Relaxed point defects in AgCuCdGeSe4 (I-4)

Each is one defect in a periodic cell, named by the atoms that it adds and removes. Nearby atoms may have rearranged, and its site needn't be the most stable one. Unless it was free, the lattice is the bulk crystal's, which may come from another functional.

One Se vacancy (Ag6Cd6Cu6Ge6Se23, charge -3, atomic moments summing to 0.7 μB), relaxed in r2SCAN+rVV10:
47
Lattice="2.9314 -8.7942 -5.6514 2.9314 8.7942 -5.6514 8.7942 -2.9314 5.6514" pbc="T T T"
Cd 5.831 -2.914 -8.362
Se 7.494 -1.245 -7.053
Se 4.306 1.411 -7.1
Se 4.294 -4.577 -6.932
Cu 5.867 0.033 -6.037
Cu 5.929 -5.793 -5.672
Cu 5.935 5.708 -5.629
Ag 8.899 -2.888 -5.506
Ag 3.014 -2.645 -5.542
Ag 7.6 1.941 -4.934
Se 4.789 -1.179 -4.368
Se 4.68 -7.332 -4.277
Se 13.026 -4.362 -4.271
Se 7.15 -4.313 -4.271
Se 10.578 -1.372 -4.275
Se 4.518 4.442 -4.163
Cd 8.487 0.125 -3.176
Ge 6.037 2.822 -3.021
Ge 6.002 -8.767 -2.857
Ge 11.733 -2.886 -2.868
Cd 3.02 0.056 -2.88
Cd 8.722 -5.854 -2.839
Cd 3.087 -5.767 -2.73
Ge 5.635 -2.975 -2.688
Se 7.401 -1.633 -1.489
Se 10.264 1.664 -1.51
Se 10.291 -10.077 -1.424
Se 10.267 -4.13 -1.439
Se 1.593 -1.707 -1.405
Se 4.456 1.737 -1.431
Se 7.301 4.253 -1.41
Se 7.221 -7.425 -1.267
Se 4.482 -4.77 -0.784
Cu 8.877 -8.678 -0.08
Ag 5.931 0.022 -0.138
Cu 8.829 2.963 -0.086
Cu 8.692 -2.943 0.025
Ag 0.104 -0.022 -0.036
Ag 11.652 0.125 0.077
Se 7.513 -4.621 1.237
Se 4.272 -1.454 1.317
Se 10.211 -7.255 1.377
Se 10.018 -1.447 1.39
Se 7.554 1.488 1.373
Cd 5.938 -3.047 2.725
Ge 8.852 -5.849 2.803
Ge 8.797 0.031 2.822

One Ge vacancy (Ag6Cd6Cu6Ge5Se24, charge -4), relaxed in r2SCAN+rVV10:
47
Lattice="2.9314 -8.7942 -5.6514 2.9314 8.7942 -5.6514 8.7942 -2.9314 5.6514" pbc="T T T"
Ag 5.854 0.003 -11.261
Cd 6.027 -3.066 -8.676
Ge 8.805 -0.032 -8.459
Cd 5.848 2.922 -8.285
Se 4.384 -4.613 -7.053
Se 7.359 -1.296 -7.051
Se 4.351 1.209 -6.884
Ag 8.943 -3.037 -5.808
Cu 5.881 -5.976 -5.688
Ag 2.945 -2.934 -5.67
Cu 5.999 -0.004 -5.579
Ag 3.002 3.13 -5.559
Cu 5.685 5.902 -5.595
Ag 8.683 2.803 -5.526
Se 7.087 -4.351 -4.342
Se 4.604 -1.5 -4.254
Se 10.48 -1.522 -4.269
Se 4.57 -7.327 -4.175
Se 12.993 -4.41 -4.217
Se 4.794 4.277 -4.187
Se 6.973 1.542 -4.139
Cd 8.798 -5.865 -2.971
Cd 8.691 0.067 -3.032
Ge 5.858 -2.953 -2.809
Ge 11.767 -2.921 -2.8
Ge 11.701 2.941 -2.834
Cd 3.058 0.15 -2.696
Cd 8.667 5.728 -2.654
Se 1.434 -1.607 -1.457
Se 4.484 1.842 -1.486
Se 7.211 3.998 -1.528
Se 10.274 -10.062 -1.413
Se 7.327 -7.495 -1.408
Se 10.25 -4.197 -1.417
Se 7.287 -1.649 -1.383
Se 10.257 1.677 -1.431
Se 4.408 -4.122 -1.28
Ag 5.708 0.108 -0.097
Cu 8.758 3.044 -0.078
Cu 8.794 -8.788 -0.003
Cu 8.776 -2.904 -0.01
Se 7.572 1.425 1.292
Se 10.084 -7.335 1.422
Se 7.528 -4.427 1.353
Se 4.196 -1.443 1.393
Se 10.07 -1.417 1.357
Ge 8.799 0.008 2.799

One Ge vacancy (Ag6Cd6Cu6Ge5Se24, charge -3, atomic moments summing to 0.8 μB), relaxed in r2SCAN+rVV10:
47
Lattice="2.9314 -8.7942 -5.6514 2.9314 8.7942 -5.6514 8.7942 -2.9314 5.6514" pbc="T T T"
Ag 5.856 0.004 -11.266
Cd 6.012 -3.059 -8.625
Ge 8.806 -0.021 -8.446
Cd 5.846 2.933 -8.295
Se 4.394 -4.628 -7.037
Se 7.384 -1.305 -7.02
Se 4.337 1.21 -6.913
Ag 8.976 -3.066 -5.807
Cu 5.891 -6.008 -5.69
Cu 5.975 -0.01 -5.606
Cu 11.727 -0.001 -5.649
Ag 2.987 3.106 -5.562
Cu 5.728 5.895 -5.585
Ag 8.69 2.813 -5.533
Se 7.092 -4.353 -4.352
Se 4.596 -1.5 -4.255
Se 10.464 -1.516 -4.26
Se 4.566 -7.332 -4.169
Se 12.997 -4.408 -4.218
Se 6.971 1.533 -4.178
Se 4.767 4.29 -4.206
Cd 8.79 -5.868 -2.959
Cd 8.683 0.076 -3.002
Ge 5.866 -2.946 -2.824
Ge 11.746 -2.931 -2.803
Ge 11.702 2.947 -2.829
Cd 3.05 0.134 -2.685
Cd 8.692 5.755 -2.668
Se 7.24 4 -1.568
Se 4.49 1.865 -1.533
Se 10.285 -10.05 -1.404
Se 7.326 -7.495 -1.389
Se 10.245 -4.202 -1.41
Se 1.439 -1.629 -1.425
Se 7.275 -1.635 -1.379
Se 10.251 1.682 -1.41
Se 4.431 -4.122 -1.297
Ag 5.684 0.125 -0.12
Cu 8.754 3.048 -0.076
Ag 11.736 -5.874 -0.022
Cu 8.77 -2.897 -0.017
Se 7.561 1.423 1.292
Se 10.072 -7.329 1.428
Se 7.531 -4.42 1.358
Se 4.204 -1.424 1.402
Se 10.067 -1.429 1.368
Ge 8.801 0.01 2.798

One interstitial Se atom (Ag6Cd6Cu6Ge6Se25, charge -2), loosely relaxed in r2SCAN+rVV10:
49
Lattice="2.9314 -8.7942 -5.6514 2.9314 8.7942 -5.6514 8.7942 -2.9314 5.6514" pbc="T T T"
Cd 6.017 -2.721 -8.593
Cd 5.825 2.873 -8.545
Se 4.626 -4.456 -7.103
Se 7.481 -1.171 -7.115
Se 4.416 1.203 -7.037
Cu 5.904 5.397 -5.834
Cu 5.914 -5.856 -5.651
Ag 3.129 -2.872 -5.703
Ag 8.825 -2.861 -5.689
Cu 5.945 -0.063 -5.692
Ag 8.925 3.191 -5.143
Se 4.507 -7.254 -4.351
Se 12.96 -4.345 -4.362
Se 7.244 -4.395 -4.281
Se 10.571 -1.452 -4.347
Se 7.086 1.526 -4.313
Se 4.531 4.233 -4.285
Se 4.675 -1.438 -4.188
Cd 7.744 5.35 -3.799
Cd 8.767 -0.052 -2.967
Ge 6.166 -8.623 -2.877
Ge 5.94 -2.978 -2.855
Ge 11.743 -2.923 -2.859
Ge 5.731 2.784 -2.758
Cd 8.804 -5.903 -2.653
Cd 2.883 -0.101 -2.655
Se 4.623 -4.417 -1.488
Se 10.205 1.621 -1.497
Se 7.194 4.143 -1.472
Se 1.433 -1.929 -1.38
Se 7.394 -1.71 -1.424
Se 10.35 -4.161 -1.348
Se 10.506 -9.846 -1.189
Se 4.46 1.52 -1.24
Se 7.348 -7.207 -0.948
Ag 11.659 -0.046 -0.164
Cu 8.801 2.975 -0.156
Ag 0.135 -0.108 -0.055
Cu 8.861 -2.913 0.04
Cu 8.91 -8.593 0.134
Ag 6.067 -0.232 0.269
Se 3.615 -1.265 0.658
Se 10.238 -7.161 1.424
Se 7.647 1.577 1.423
Se 10.149 -1.425 1.459
Se 7.559 -3.998 1.717
Ge 8.715 -5.842 2.719
Se 5.698 -1.18 2.852
Ge 8.963 0.151 2.865

One interstitial Se atom (Ag6Cd6Cu6Ge6Se25, charge -1, atomic moments summing to 0.7 μB), loosely relaxed in r2SCAN+rVV10:
49
Lattice="2.9314 -8.7942 -5.6514 2.9314 8.7942 -5.6514 8.7942 -2.9314 5.6514" pbc="T T T"
Cd 5.983 -2.759 -8.577
Cd 5.807 2.933 -8.524
Se 4.61 -4.491 -7.071
Se 7.454 -1.199 -7.081
Se 4.405 1.228 -7.048
Cu 5.884 5.461 -5.756
Ag 3.101 -2.894 -5.701
Ag 8.859 -2.889 -5.695
Cu 5.921 -0.028 -5.7
Cu 5.936 -5.87 -5.638
Ag 8.893 3.173 -5.263
Se 12.988 -4.329 -4.362
Se 7.224 -4.363 -4.287
Se 10.561 -1.454 -4.342
Se 7.096 1.515 -4.31
Se 4.536 4.229 -4.261
Se 4.566 -7.224 -4.249
Se 4.663 -1.439 -4.219
Cd 7.811 5.307 -3.774
Cd 8.783 -0.044 -2.951
Ge 5.939 -2.938 -2.861
Ge 11.756 -2.914 -2.872
Ge 6.074 -8.688 -2.834
Ge 5.747 2.771 -2.752
Cd 8.82 -5.861 -2.718
Cd 2.892 -0.085 -2.692
Se 4.573 -4.323 -1.472
Se 10.235 1.632 -1.48
Se 7.215 4.116 -1.461
Se 10.367 -4.155 -1.368
Se 1.433 -1.88 -1.363
Se 7.39 -1.699 -1.409
Se 10.523 -9.871 -1.21
Se 4.462 1.51 -1.245
Se 7.314 -7.25 -1.089
Ag 11.659 -0.049 -0.122
Cu 8.83 2.976 -0.128
Cu 8.869 -8.622 0.037
Cu 8.877 -2.918 0.01
Ag 0.184 -0.056 0.026
Ag 6.065 -0.218 0.265
Se 3.612 -1.208 0.746
Se 10.159 -7.181 1.377
Se 7.656 1.568 1.414
Se 10.12 -1.432 1.454
Se 7.616 -4.118 1.637
Ge 8.746 -5.864 2.757
Se 5.714 -1.21 2.852
Ge 8.962 0.152 2.855

One interstitial Ag atom (Ag7Cd6Cu6Ge6Se24, charge +1), relaxed in r2SCAN+rVV10:
49
Lattice="2.9314 -8.7942 -5.6514 2.9314 8.7942 -5.6514 8.7942 -2.9314 5.6514" pbc="T T T"
Cd 5.878 -2.939 -8.484
Ge 8.693 0.009 -8.466
Se 4.358 1.275 -7.054
Se 4.411 -4.579 -6.994
Se 7.301 -1.248 -7.013
Cu 5.825 5.759 -5.786
Cu 5.814 0.021 -5.674
Ag 2.94 2.965 -5.669
Cu 5.872 -5.854 -5.647
Ag 2.929 -2.935 -5.629
Ag 8.759 -2.869 -5.594
Ag 8.679 3.095 -5.394
Ag 3.038 8.578 -5.446
Se 4.594 -7.328 -4.291
Se 7.127 -4.381 -4.269
Se 12.919 -4.438 -4.253
Se 4.624 -1.506 -4.288
Se 10.515 -1.476 -4.317
Se 7.078 1.454 -4.257
Se 4.613 4.375 -4.284
Ag 8.781 -8.806 -2.912
Cd 2.883 -5.846 -2.871
Cd 8.814 -0.031 -2.866
Cd 8.803 -5.797 -2.787
Ge 5.875 -2.933 -2.84
Ge 11.724 -2.919 -2.845
Cd 2.97 -0.01 -2.85
Ge 5.844 2.923 -2.838
Cd 8.802 5.792 -2.801
Se 4.446 -4.225 -1.435
Se 10.313 -4.16 -1.365
Se 1.45 -1.688 -1.435
Se 7.311 -1.678 -1.39
Se 4.406 1.689 -1.382
Se 10.279 1.676 -1.424
Se 7.22 4.228 -1.371
Se 10.468 -10.135 -1.288
Se 7.128 -7.44 -1.278
Cu 8.801 3.006 -0.156
Cu 8.793 -8.793 -0.149
Ag 5.861 0.004 -0.061
Cu 8.822 -2.891 -0.034
Se 10.01 -7.313 1.322
Se 7.6 -4.37 1.381
Se 4.064 -1.496 1.356
Se 10.1 -1.445 1.355
Se 7.654 1.469 1.372
Ge 8.797 -5.881 2.793
Ge 8.925 -0.013 2.84

One interstitial Cd atom (Ag6Cd7Cu6Ge6Se24, charge +2), relaxed in r2SCAN+rVV10:
49
Lattice="2.9314 -8.7942 -5.6514 2.9314 8.7942 -5.6514 8.7942 -2.9314 5.6514" pbc="T T T"
Ag 5.89 -0.046 -11.233
Cd 6.267 -2.301 -8.588
Se 4.297 -4.662 -7.16
Se 4.568 1.105 -7.145
Se 7.626 -1.128 -6.82
Ag 3.152 2.794 -5.959
Cu 5.747 -5.882 -5.739
Cu 11.669 0.034 -5.583
Ag 8.833 -3.088 -5.471
Cu 5.911 -0.054 -5.549
Se 4.614 -7.367 -4.258
Se 6.972 -4.395 -4.302
Se 12.918 -4.407 -4.286
Se 4.568 -1.522 -4.294
Se 7.086 1.575 -4.286
Se 4.585 4.426 -4.251
Se 10.45 -1.482 -4.236
Cd 2.969 -5.788 -2.869
Cd 8.785 -5.717 -2.891
Cd 2.925 0.013 -2.895
Cd 8.655 -0.049 -2.88
Ge 5.977 -8.681 -2.781
Ge 5.806 -2.933 -2.819
Ge 11.69 -2.915 -2.8
Ge 5.82 2.895 -2.769
Cd 8.722 5.787 -2.82
Se 10.31 1.602 -1.493
Se 7.425 -7.428 -1.38
Se 10.284 -4.159 -1.359
Se 7.249 -1.686 -1.38
Se 1.438 -1.636 -1.4
Se 4.363 1.658 -1.375
Se 4.401 -4.173 -1.338
Se 7.278 4.121 -1.329
Se 10.133 -10.185 -1.228
Ag 11.757 -5.894 -0.103
Cu 8.771 2.757 -0.05
Ag 5.903 -5.85 -0.023
Cu 2.902 -2.884 -0.032
Cu 8.769 -2.912 -0.034
Ag 5.774 -0.049 -0.004
Se 10.065 -7.27 1.35
Se 7.543 -4.39 1.377
Se 4.142 -1.459 1.43
Se 9.975 -1.398 1.367
Se 7.447 1.358 1.418
Cd 10.543 1.43 1.448
Ge 8.835 -5.816 2.777
Ge 8.559 -0.175 2.954

One interstitial Cd atom (Ag6Cd7Cu6Ge6Se24, charge +1, atomic moments summing to 0.7 μB), relaxed in r2SCAN+rVV10:
49
Lattice="2.9314 -8.7942 -5.6514 2.9314 8.7942 -5.6514 8.7942 -2.9314 5.6514" pbc="T T T"
Cd 5.849 2.943 -8.434
Se 4.213 -4.742 -7.032
Se 7.455 -1.193 -7.042
Se 4.383 1.211 -7.047
Cu 5.811 -5.869 -5.694
Ag 8.779 -2.973 -5.66
Cu 5.88 -0.039 -5.688
Ag 2.958 -8.732 -5.62
Cu 11.675 0.045 -5.568
Ag 8.716 2.975 -5.6
Se 7.046 -4.371 -4.311
Se 12.967 -4.398 -4.251
Se 4.615 -1.525 -4.325
Se 10.392 -1.473 -4.279
Se 7.143 1.403 -4.276
Se 4.667 4.229 -4.342
Se 4.652 -7.337 -4.206
Cd 3.953 6.854 -3.845
Cd 8.803 -5.757 -2.89
Cd 2.957 -0.034 -2.916
Ge 11.7 2.888 -2.864
Ge 5.822 -2.949 -2.838
Ge 11.662 -2.903 -2.837
Cd 8.715 -0.101 -2.828
Ge 5.901 2.803 -2.796
Cd 8.671 5.678 -2.772
Ge 6.008 -8.651 -2.693
Se 10.254 -4.157 -1.367
Se 4.374 -4.143 -1.352
Se 7.228 -1.712 -1.355
Se 1.398 -1.644 -1.442
Se 4.339 1.649 -1.406
Se 10.269 1.597 -1.438
Se 10.066 -10.195 -1.27
Se 7.404 -7.37 -1.299
Se 7.268 4.031 -1.257
Ag 11.729 -5.839 -0.075
Ag 11.638 -0.176 -0.054
Cu 8.727 -2.955 -0.025
Cu 2.881 -2.829 0.001
Ag 5.785 -0.002 -0.048
Cu 8.832 2.763 0.077
Se 10.091 -7.295 1.374
Se 7.513 -4.43 1.4
Se 9.925 -1.5 1.43
Se 7.459 1.33 1.441
Se 4.194 -1.422 1.471
Cd 10.757 1.741 1.808
Ge 8.569 -0.195 2.955

One interstitial Ge atom (Ag6Cd6Cu6Ge7Se24, charge +2), loosely relaxed in r2SCAN+rVV10:
49
Lattice="2.9314 -8.7942 -5.6514 2.9314 8.7942 -5.6514 8.7942 -2.9314 5.6514" pbc="T T T"
Cd 5.901 -2.933 -8.46
Ge 8.789 0.041 -8.441
Cd 5.863 2.89 -8.44
Se 7.352 -1.221 -7.034
Se 4.339 1.251 -6.986
Se 4.377 -4.488 -6.889
Cu 5.878 0.042 -5.675
Ag 2.955 3.019 -5.696
Cu 5.81 -5.815 -5.575
Ag 14.544 -2.914 -5.556
Ag 8.728 -2.836 -5.576
Se 4.596 -7.373 -4.262
Se 4.691 -1.49 -4.288
Se 10.532 -1.515 -4.299
Se 7.114 1.528 -4.299
Se 4.632 4.403 -4.272
Se 7.144 -4.394 -4.239
Se 12.935 -4.435 -4.209
Cd 8.943 0.134 -2.995
Ge 5.828 2.915 -2.851
Cd 8.792 -5.935 -2.819
Ge 5.825 -3 -2.846
Ge 11.73 -2.939 -2.799
Cd 2.943 -0.155 -2.837
Cd 8.652 5.629 -2.654
Se 7.357 -1.584 -1.558
Se 4.24 1.762 -1.488
Se 10.27 -10.038 -1.374
Se 4.392 -4.156 -1.355
Se 10.241 -4.189 -1.4
Se 10.279 1.736 -1.383
Se 7.3 -7.529 -1.326
Se 1.397 -1.624 -1.303
Se 7.142 4.1 -1.222
Ag 5.644 0.068 -0.274
Cu 8.827 -8.766 0.019
Ag 5.873 -5.8 -0.004
Cu 2.934 -2.871 0.006
Cu 8.84 -2.844 -0.047
Cu 8.766 2.91 0.023
Ag 11.66 -5.737 0.11
Ge 7.192 -1.475 1.176
Se 10.072 -7.308 1.422
Se 7.576 -4.43 1.413
Se 4.196 -1.433 1.439
Se 10.147 -1.391 1.428
Se 7.589 1.334 1.386
Ge 8.86 -5.866 2.872
Ge 8.928 0.043 2.98

One interstitial Ge atom (Ag6Cd6Cu6Ge7Se24, charge +1, atomic moments summing to 0.6 μB), loosely relaxed in r2SCAN+rVV10:
49
Lattice="2.9314 -8.7942 -5.6514 2.9314 8.7942 -5.6514 8.7942 -2.9314 5.6514" pbc="T T T"
Ag 5.839 0.018 -11.256
Cd 5.859 -2.938 -8.471
Cd 5.862 2.899 -8.437
Se 7.33 -1.218 -7.054
Se 4.325 -4.589 -7.043
Se 4.347 1.242 -6.997
Cu 5.882 0.031 -5.667
Ag 3.002 2.995 -5.657
Cu 5.789 -5.812 -5.645
Ag 2.941 -2.91 -5.603
Ag 8.731 -2.814 -5.611
Se 4.583 -7.317 -4.262
Se 7.105 -4.372 -4.292
Se 4.66 -1.493 -4.297
Se 10.498 -1.496 -4.276
Se 7.106 1.525 -4.285
Se 4.654 4.419 -4.253
Se 12.965 -4.372 -4.24
Ge 5.81 -2.994 -2.859
Cd 8.917 0.142 -2.936
Ge 5.837 -8.715 -2.8
Cd 8.729 -5.877 -2.821
Ge 11.72 -2.934 -2.804
Cd 2.918 -0.148 -2.845
Ge 5.81 2.903 -2.831
Cd 8.591 5.696 -2.582
Se 7.349 -1.612 -1.556
Se 4.263 1.706 -1.461
Se 4.403 -4.162 -1.352
Se 10.276 -4.228 -1.393
Se 10.24 -10.052 -1.316
Se 7.269 -7.494 -1.305
Se 1.451 -1.67 -1.283
Se 10.308 1.705 -1.344
Se 7.132 4.086 -1.211
Ag 5.807 0.176 -0.162
Cu 8.843 -2.9 -0.086
Cu 8.793 -8.746 0.036
Cu 8.827 2.947 0.001
Ag 5.882 -5.761 0.067
Cu 3.009 -2.861 0.066
Ge 7.158 -1.635 1.179
Se 10.112 -7.338 1.409
Se 10.172 -1.448 1.373
Se 7.541 1.502 1.386
Se 7.56 -4.387 1.499
Se 4.227 -1.372 1.467
Ge 8.776 -0.039 2.828
Ge 8.888 -5.894 2.87

Se in place of one Ag atom (Ag5Cd6Cu6Ge6Se25, charge +3), loosely relaxed in r2SCAN+rVV10:
48
Lattice="2.9314 -8.7942 -5.6514 2.9314 8.7942 -5.6514 8.7942 -2.9314 5.6514" pbc="T T T"
Cd 5.942 -2.986 -8.517
Ge 8.832 -0.078 -8.465
Cd 5.76 2.952 -8.494
Se 7.315 -1.239 -7.065
Se 4.384 1.218 -7.067
Se 4.365 -4.541 -7.03
Cu 5.865 -5.832 -5.731
Ag 8.692 -2.977 -5.685
Cu 5.851 -0.01 -5.643
Cu 11.58 0.068 -5.57
Ag 2.948 2.83 -5.614
Ag 8.785 2.999 -5.553
Cu 6 5.809 -5.562
Se 4.64 -7.322 -4.373
Se 7.068 -4.418 -4.254
Se 12.94 -4.438 -4.327
Se 4.601 -1.497 -4.282
Se 10.381 -1.529 -4.304
Se 7.117 1.47 -4.284
Se 4.634 4.315 -4.309
Ge 11.685 -2.891 -2.851
Cd 3.002 0.058 -2.855
Cd 8.779 -5.826 -2.784
Ge 5.836 -2.938 -2.833
Cd 8.744 -0.023 -2.811
Ge 5.889 2.907 -2.843
Ge 11.649 2.898 -2.809
Cd 8.777 5.833 -2.777
Se 7.231 -7.492 -1.387
Se 4.393 -4.234 -1.424
Se 10.31 -4.17 -1.393
Se 7.276 -1.718 -1.372
Se 10.304 1.6 -1.353
Se 4.462 1.684 -1.372
Se 7.273 4.177 -1.368
Se 10.173 -9.886 -1.328
Se 1.579 -1.766 -1.299
Se 0.127 -0.01 -0.114
Cu 8.785 2.891 -0.053
Ag 11.716 -5.835 0.016
Cu 8.799 -2.936 -0.036
Ag 5.97 0.063 -0.012
Se 10.011 -7.246 1.366
Se 7.573 -4.376 1.424
Se 10.015 -1.469 1.412
Se 4.284 -1.406 1.367
Se 7.565 1.499 1.429
Ge 8.842 0.041 2.829

Se in place of one Ag atom (Ag5Cd6Cu6Ge6Se25, charge +1), loosely relaxed in r2SCAN+rVV10:
48
Lattice="2.9314 -8.7942 -5.6514 2.9314 8.7942 -5.6514 8.7942 -2.9314 5.6514" pbc="T T T"
Cd 5.984 -3.025 -8.499
Ge 8.879 -0.081 -8.472
Cd 5.749 2.96 -8.366
Se 7.342 -1.245 -7.067
Se 4.376 -4.583 -7.044
Se 4.335 1.212 -6.977
Cu 5.9 -5.847 -5.739
Ag 8.761 -2.942 -5.685
Cu 11.649 0.031 -5.675
Cu 5.86 -0.029 -5.643
Ag 2.934 2.964 -5.609
Ag 8.759 2.96 -5.628
Se 14.317 -2.35 -5.093
Se 7.131 -4.409 -4.279
Se 12.988 -4.389 -4.271
Se 4.632 -1.537 -4.284
Se 10.461 -1.524 -4.316
Se 7.124 1.455 -4.289
Se 4.703 4.358 -4.332
Se 4.744 -7.205 -4.129
Ge 5.863 2.874 -2.851
Cd 8.8 5.7 -2.898
Cd 8.815 -5.888 -2.836
Ge 5.872 -2.969 -2.834
Ge 11.681 -2.912 -2.805
Cd 2.897 -0.156 -2.792
Cd 8.778 -0.058 -2.847
Se 10.166 -9.968 -1.497
Se 7.271 -7.508 -1.38
Se 4.414 -4.17 -1.379
Se 10.272 -4.194 -1.385
Se 7.279 -1.686 -1.377
Se 4.402 1.62 -1.434
Se 10.303 1.619 -1.449
Se 7.275 4.146 -1.378
Se 1.29 -1.663 -1.333
Cu 2.916 -2.839 -0.107
Cu 8.866 2.923 -0.079
Ag 11.713 -5.857 0.017
Cu 8.792 -2.905 -0.026
Ag 5.902 0.067 0.023
Se 10.056 -7.349 1.341
Se 7.602 -4.473 1.33
Se 4.243 -1.475 1.345
Se 10.094 -1.49 1.372
Se 7.631 1.468 1.373
Ge 8.842 -5.907 2.802
Ge 8.883 -0.016 2.775

Se in place of one Cu atom (Ag6Cd6Cu5Ge6Se25, charge +1), loosely relaxed in r2SCAN+rVV10:
48
Lattice="2.9314 -8.7942 -5.6514 2.9314 8.7942 -5.6514 8.7942 -2.9314 5.6514" pbc="T T T"
Cd 5.997 -2.855 -8.506
Se 4.262 1.476 -7.276
Se 7.293 -0.969 -7.183
Se 4.423 -4.51 -7.078
Ag 8.617 -2.73 -5.887
Cu 5.896 -5.72 -5.688
Ag 8.832 2.689 -5.657
Cu 5.86 5.758 -5.675
Ag 3.006 -2.86 -5.634
Se 5.133 0.154 -4.994
Se 4.763 -7.386 -4.43
Se 10.477 -1.559 -4.434
Se 13.019 -4.372 -4.319
Se 7.224 -4.326 -4.303
Se 4.569 4.291 -4.334
Se 7.078 1.381 -4.153
Se 4.331 -1.755 -3.65
Ge 5.977 -8.855 -2.967
Cd 3.116 -5.908 -3.01
Cd 8.904 -5.855 -2.863
Ge 11.731 -2.943 -2.936
Cd 8.937 -0.239 -2.789
Ge 11.739 2.855 -2.849
Ge 5.824 2.993 -2.793
Ge 6.008 -3.15 -2.651
Cd 2.703 0.171 -2.455
Se 7.392 -7.571 -1.506
Se 10.147 1.711 -1.474
Se 10.309 -10.001 -1.441
Se 10.353 -4.152 -1.393
Se 7.256 4.295 -1.408
Se 4.458 -4.361 -1.292
Se 1.338 -1.782 -1.272
Se 7.352 -1.731 -1.294
Se 4.487 1.734 -1.291
Ag 11.566 0.055 -0.082
Cu 8.743 3.052 -0.053
Ag 11.701 -11.634 -0.011
Cu 8.818 -8.769 -0.034
Ag 5.918 0.007 0.017
Cu 8.838 -2.996 0.065
Se 10.104 -7.325 1.343
Se 7.542 -4.541 1.328
Se 4.258 -1.531 1.262
Se 7.611 1.461 1.317
Se 10.075 -1.45 1.416
Cd 5.954 -2.945 2.766
Ge 8.837 0.054 2.803

Ag in place of one Se atom (Ag7Cd6Cu6Ge6Se23, charge +1), relaxed in r2SCAN+rVV10:
48
Lattice="2.9314 -8.7942 -5.6514 2.9314 8.7942 -5.6514 8.7942 -2.9314 5.6514" pbc="T T T"
Cd 5.892 -2.92 -8.444
Se 4.354 -4.587 -7.028
Se 7.493 -1.285 -6.958
Se 4.314 1.329 -7.031
Cu 5.57 -0.384 -6.06
Cu 5.842 -5.839 -5.675
Ag 2.974 -2.849 -5.648
Cu 5.847 5.857 -5.62
Ag 2.933 8.761 -5.63
Ag 8.852 -3.024 -5.486
Ag 2.918 2.992 -5.513
Ag 7.044 1.224 -4.63
Se 4.61 -7.346 -4.28
Se 10.5 -1.469 -4.266
Se 7.087 -4.407 -4.243
Se 12.969 -4.386 -4.242
Se 4.618 -1.419 -4.197
Se 4.655 4.379 -4.227
Ge 5.999 2.813 -2.941
Ge 5.878 -8.766 -2.843
Cd 8.813 -5.884 -2.808
Cd 2.949 -5.831 -2.848
Ge 5.895 -2.918 -2.81
Ge 11.712 -2.944 -2.809
Cd 8.863 0.037 -2.807
Cd 2.899 0.092 -2.75
Cd 8.748 5.875 -2.763
Se 10.311 -10.062 -1.37
Se 10.25 -4.155 -1.358
Se 1.462 -1.673 -1.367
Se 7.319 -1.617 -1.387
Se 10.306 1.703 -1.357
Se 4.449 1.754 -1.412
Se 7.258 4.175 -1.395
Se 7.343 -7.595 -1.334
Se 4.421 -4.164 -1.344
Ag 6 -5.806 -0.153
Cu 8.886 -8.821 0.032
Cu 8.728 -2.926 0.023
Ag 5.815 0.033 -0.042
Cu 8.761 2.949 -0.037
Se 10.075 -7.252 1.369
Se 7.498 -4.415 1.43
Se 4.183 -1.422 1.386
Se 10.008 -1.439 1.388
Se 7.528 1.441 1.362
Ge 8.813 -5.848 2.836
Ge 8.774 0.02 2.822

Ag in place of one Se atom (Ag7Cd6Cu6Ge6Se23, charge -1), relaxed in r2SCAN+rVV10:
48
Lattice="2.9314 -8.7942 -5.6514 2.9314 8.7942 -5.6514 8.7942 -2.9314 5.6514" pbc="T T T"
Cd 5.861 -2.903 -8.418
Se 4.34 1.268 -7.051
Se 4.33 -4.586 -6.986
Se 7.541 -1.368 -6.963
Cu 5.464 -0.622 -6.267
Ag 3.062 -2.686 -5.663
Cu 5.728 -5.873 -5.527
Ag 8.98 -3.148 -5.514
Ag 2.98 2.902 -5.484
Ag 8.63 2.483 -5.118
Ag 6.587 0.819 -4.412
Se 12.981 -4.418 -4.273
Se 7.052 -4.346 -4.271
Se 10.548 -1.472 -4.313
Se 4.549 4.555 -4.295
Se 4.512 -7.396 -4.181
Se 4.696 -1.318 -4.115
Cd 8.958 0.462 -3.241
Ge 5.781 2.821 -3.048
Cd 8.795 -5.846 -2.864
Ge 11.725 -2.924 -2.89
Ge 5.907 -8.788 -2.816
Cd 8.783 5.814 -2.797
Cd 2.994 -5.743 -2.722
Ge 5.962 -2.896 -2.704
Cd 2.924 0.219 -2.697
Se 7.449 -1.508 -1.505
Se 7.296 4.076 -1.493
Se 10.262 -10.019 -1.386
Se 7.283 -7.448 -1.371
Se 10.254 -4.124 -1.414
Se 1.531 -1.612 -1.4
Se 10.449 1.699 -1.358
Se 4.612 -4.267 -1.19
Se 4.379 1.809 -1.242
Cu 3.023 -2.924 -0.058
Ag 5.878 0 -0.084
Cu 8.823 2.903 -0.075
Cu 8.836 -8.677 0.005
Cu 8.687 -2.882 -0.037
Ag 11.694 5.836 -0.038
Se 7.515 -4.476 1.322
Se 7.54 1.461 1.349
Se 10.174 -7.203 1.376
Se 4.236 -1.414 1.371
Se 9.987 -1.437 1.393
Ge 8.864 -5.793 2.826
Ge 8.765 0.04 2.827
